Relaxed structures: P4/mcc TaTe4(100) on Fm-3m Cu(111)

2 cells of TaTe4(100) on 17 of Cu(111), with [010] along [2-31]; the film is strained by +3.9% and +0.4% in the plane and −0.5% along its normal. The learned potential PET-MAD placed the film on the substrate, for up to three pairs of terminations. DFT then relaxed up to 6 Å on each side of the interface, with the rest of the substrate held and the rest of the film rigid, and the same atoms of each slab alone.

The interface (102 Cu, 8 Ta and 32 Te atoms), relaxed in r2SCAN+rVV10:
142
Lattice="-1.262 6.5574 0 -13.8817 -2.1858 0 0 0 36" pbc="T T F"
Cu -12.619 -1.462 6.52
Cu -10.095 -1.462 6.52
Cu -13.881 0.724 6.52
Cu -11.357 0.724 6.52
Cu -8.833 0.724 6.52
Cu -6.309 0.724 6.52
Cu -3.785 0.724 6.52
Cu -1.261 0.724 6.52
Cu -12.619 2.91 6.52
Cu -10.095 2.91 6.52
Cu -7.571 2.909 6.52
Cu -5.047 2.91 6.52
Cu -2.523 2.909 6.52
Cu -8.833 5.095 6.52
Cu -6.309 5.095 6.52
Cu -3.785 5.095 6.52
Cu -1.261 5.095 6.52
Cu -13.882 -0.734 8.548
Cu -11.358 -0.734 8.548
Cu -8.834 -0.734 8.548
Cu -6.31 -0.734 8.548
Cu -12.62 1.452 8.548
Cu -10.096 1.452 8.548
Cu -7.572 1.452 8.548
Cu -5.048 1.452 8.548
Cu -2.524 1.452 8.548
Cu -13.882 3.638 8.548
Cu -11.358 3.638 8.548
Cu -8.834 3.638 8.548
Cu -6.31 3.638 8.548
Cu -3.786 3.638 8.548
Cu -1.262 3.638 8.548
Cu -5.048 5.824 8.548
Cu -2.524 5.824 8.548
Cu -13.877 -2.184 10.58
Cu -12.615 0.002 10.58
Cu -10.091 0.002 10.58
Cu -7.567 0.002 10.58
Cu -5.043 0.002 10.58
Cu -2.519 0.002 10.58
Cu -13.877 2.188 10.58
Cu -11.353 2.188 10.58
Cu -8.829 2.188 10.58
Cu -6.305 2.188 10.58
Cu -3.781 2.188 10.58
Cu -1.257 2.188 10.58
Cu -12.615 4.374 10.58
Cu -10.091 4.374 10.58
Cu -7.567 4.374 10.58
Cu -5.043 4.374 10.58
Cu -2.519 4.374 10.58
Cu -12.617 -1.445 12.647
Cu -13.879 0.731 12.63
Cu -11.359 0.72 12.629
Cu -8.837 0.729 12.638
Cu -6.315 0.743 12.634
Cu -3.795 0.729 12.631
Cu -1.253 0.728 12.642
Cu -12.616 2.914 12.633
Cu -10.102 2.927 12.634
Cu -7.582 2.924 12.617
Cu -5.055 2.92 12.619
Cu -2.53 2.917 12.619
Cu -8.841 5.116 12.634
Cu -6.313 5.117 12.634
Cu -3.786 5.117 12.64
Cu -1.269 5.109 12.629
Cu -10.099 -1.456 12.657
Cu -6.313 3.648 14.646
Cu -13.863 -0.73 14.707
Cu -11.352 -0.733 14.737
Cu -8.833 -0.721 14.713
Cu -6.304 -0.707 14.68
Cu -12.591 1.439 14.676
Cu -2.518 1.445 14.653
Cu -10.108 1.45 14.663
Cu -7.566 1.474 14.674
Cu -5.051 1.464 14.687
Cu -13.868 3.642 14.659
Cu -11.35 3.638 14.73
Cu -3.789 3.641 14.653
Cu -1.27 3.632 14.651
Cu -8.844 3.673 14.66
Cu -5.046 5.843 14.706
Cu -2.516 5.821 14.718
Cu -13.896 2.115 16.611
Cu -8.832 2.24 16.616
Cu -7.569 0.02 16.729
Cu -3.803 2.149 16.662
Cu -1.244 2.121 16.686
Cu -6.308 2.185 16.745
Cu -15.135 4.344 16.731
Cu -7.597 4.421 16.666
Cu -5.029 4.384 16.667
Cu -2.531 4.36 16.745
Cu -12.628 -0.03 16.821
Cu -10.096 -0.024 16.765
Cu -5.055 0.009 16.78
Cu -2.52 -0.021 16.779
Cu -11.36 2.171 16.782
Cu -12.621 4.382 16.77
Cu -10.089 4.39 16.821
Te -9.554 1.5 18.9
Te -2.55 2.775 18.869
Te -13.219 2.885 18.901
Te -6.33 3.806 18.866
Te -12.8 -0.112 20.072
Te -5.809 0.905 20.051
Te -9.969 4.508 20.06
Te -3.082 5.682 20.051
Ta -4.443 3.295 21.04
Ta -11.382 2.203 21.06
Ta -7.9 2.712 21.052
Ta -0.985 3.884 21.054
Te -2.352 1.492 21.942
Te -6.532 5.11 21.936
Te -9.294 0.365 21.959
Te -13.474 4.053 21.956
Te -9.785 3.386 23.149
Te -2.869 4.495 23.15
Te -12.984 1.034 23.151
Te -6.021 2.108 23.151
Te -9.486 1.474 25.331
Te -2.546 2.566 25.331
Te -13.276 2.953 25.332
Te -6.335 4.046 25.332
Te -12.761 -0.185 26.56
Te -5.82 0.908 26.56
Te -9.996 4.616 26.557
Te -3.055 5.709 26.557
Ta -11.376 2.219 27.411
Ta -7.909 2.765 27.412
Ta -4.435 3.312 27.411
Ta -0.968 3.858 27.412
Te -9.292 0.434 28.497
Te -2.351 1.527 28.497
Te -13.472 4.011 28.496
Te -6.532 5.104 28.496
Te -13.016 1.347 29.593
Te -6.075 2.44 29.593
Te -9.743 3.089 29.602
Te -2.803 4.182 29.602

The strained slab of P4/mcc TaTe4(100) alone (8 Ta and 32 Te atoms), relaxed in r2SCAN+rVV10:
40
Lattice="-1.262 6.5574 0 -13.8817 -2.1858 0 0 0 24" pbc="T T F"
Te -9.537 1.853 6.71
Te -13.221 2.572 6.709
Te -2.596 2.946 6.71
Te -6.281 3.665 6.709
Te -12.764 -0.102 7.771
Te -5.823 0.991 7.771
Te -9.994 4.53 7.773
Te -3.053 5.622 7.773
Ta -11.379 2.213 8.86
Ta -7.91 2.759 8.866
Ta -4.439 3.306 8.86
Ta -0.969 3.852 8.866
Te -9.286 0.341 9.705
Te -2.345 1.434 9.705
Te -13.473 4.085 9.705
Te -6.532 5.178 9.705
Te -12.956 0.973 10.948
Te -6.015 2.066 10.948
Te -9.802 3.451 10.949
Te -2.861 4.543 10.949
Te -9.491 1.47 13.044
Te -2.55 2.563 13.044
Te -13.28 2.95 13.044
Te -6.339 4.042 13.044
Te -12.765 -0.188 14.273
Te -5.824 0.905 14.273
Te -10 4.612 14.27
Te -3.059 5.705 14.27
Ta -11.38 2.216 15.123
Ta -7.913 2.762 15.124
Ta -4.439 3.309 15.123
Ta -0.972 3.855 15.124
Te -9.296 0.43 16.21
Te -2.355 1.523 16.21
Te -13.476 4.008 16.209
Te -6.536 5.101 16.209
Te -13.02 1.344 17.305
Te -6.08 2.436 17.305
Te -9.748 3.086 17.315
Te -2.807 4.178 17.315
